Relaxed structures: GaAs0.5Sb0.5/In0.125Al0.875As on InP(001)

Each layer is strained to the substrate's lattice, and an alloy is one quasirandom cell.

A superlattice of the two layers (Al20As38Ga24In4Sb10), relaxed in r2SCAN:
96
Lattice="8.3226 0 0 0 8.3226 0 0 0 34.2503" pbc="T T T"
Ga 0.009 0.003 0.808
Ga 4.226 4.186 0.837
Ga 8.268 4.156 0.756
Ga 4.15 8.302 0.854
As 6.259 0.007 2.192
As 6.272 4.149 2.207
As 2.059 8.317 2.234
Sb 2.057 4.176 2.303
Ga 6.253 2.068 3.61
Ga 6.313 6.247 3.557
Ga 2.073 1.965 3.725
Ga 1.983 6.37 3.716
As 4.198 2.031 5.052
As 8.288 2.044 5.054
Sb 4.194 6.269 5.12
As 8.265 6.282 5.071
Ga 8.31 4.157 6.387
Ga 8.222 0.01 6.491
Ga 4.166 4.024 6.495
Ga 4.275 0.116 6.605
Sb 2.051 0.037 8.024
As 6.287 0.048 8.012
Sb 2.043 4.118 8.019
Sb 6.274 4.129 8.025
Ga 6.248 6.366 9.429
Ga 6.351 1.97 9.543
Ga 2.081 6.241 9.543
Ga 1.958 2.073 9.659
Sb 4.195 2.034 11.059
As 8.274 2.034 11.078
Sb 4.204 6.292 11.065
Sb 8.285 6.272 11.07
Ga 8.204 4.045 12.489
Ga 8.314 0.101 12.615
Ga 4.302 4.156 12.555
Ga 4.164 0.012 12.719
Sb 2.077 4.124 13.937
As 2.043 0.053 14.045
As 6.268 4.124 14.016
As 6.275 0.033 14.057
Ga 6.33 6.228 15.364
Ga 1.978 6.309 15.373
Ga 2.096 2.034 15.531
Ga 6.236 2.089 15.48
As 0.004 6.157 16.805
Sb 4.145 6.254 16.843
As 4.175 2.067 16.935
As 8.316 2.166 16.852
Al 0.02 4.174 18.281
In 0.003 8.309 18.308
Al 4.156 0.071 18.388
Al 4.141 4.089 18.356
As 6.258 4.252 19.648
As 2.063 4.148 19.744
As 2.156 0.015 19.834
As 6.161 8.237 19.774
Al 2.076 2.097 21.179
In 6.252 2.112 21.181
Al 2.095 6.227 21.151
Al 6.228 6.218 21.155
As 0.002 6.238 22.526
As 4.16 6.226 22.546
As 0.101 2.084 22.645
As 4.065 2.092 22.631
Al 0.016 4.183 23.949
Al 4.147 4.175 23.941
Al 0.014 8.3 23.948
Al 4.147 8.306 23.941
As 2.094 4.175 25.309
As 6.23 4.163 25.287
As 2.082 8.311 25.331
As 6.24 8.321 25.309
Al 2.096 2.097 26.675
Al 6.227 2.095 26.676
Al 2.095 6.228 26.673
Al 6.225 6.228 26.673
As 0.003 2.179 28.005
As 0.012 6.145 27.98
As 4.159 2.083 28.084
As 4.146 6.24 28.057
Al 4.138 8.304 29.445
Al 0.017 4.177 29.456
Al 4.148 4.179 29.451
In 0.034 8.311 29.458
As 6.24 4.262 30.783
As 6.14 8.218 30.84
As 2.088 4.164 30.873
As 2.193 -0.001 30.967
Al 2.11 2.101 32.29
In 6.206 2.083 32.256
Al 2.1 6.223 32.298
Al 6.226 6.238 32.27
As 8.312 6.252 33.635
As 0.078 2.068 33.682
As 4.176 6.234 33.681
As 4.075 2.091 33.775
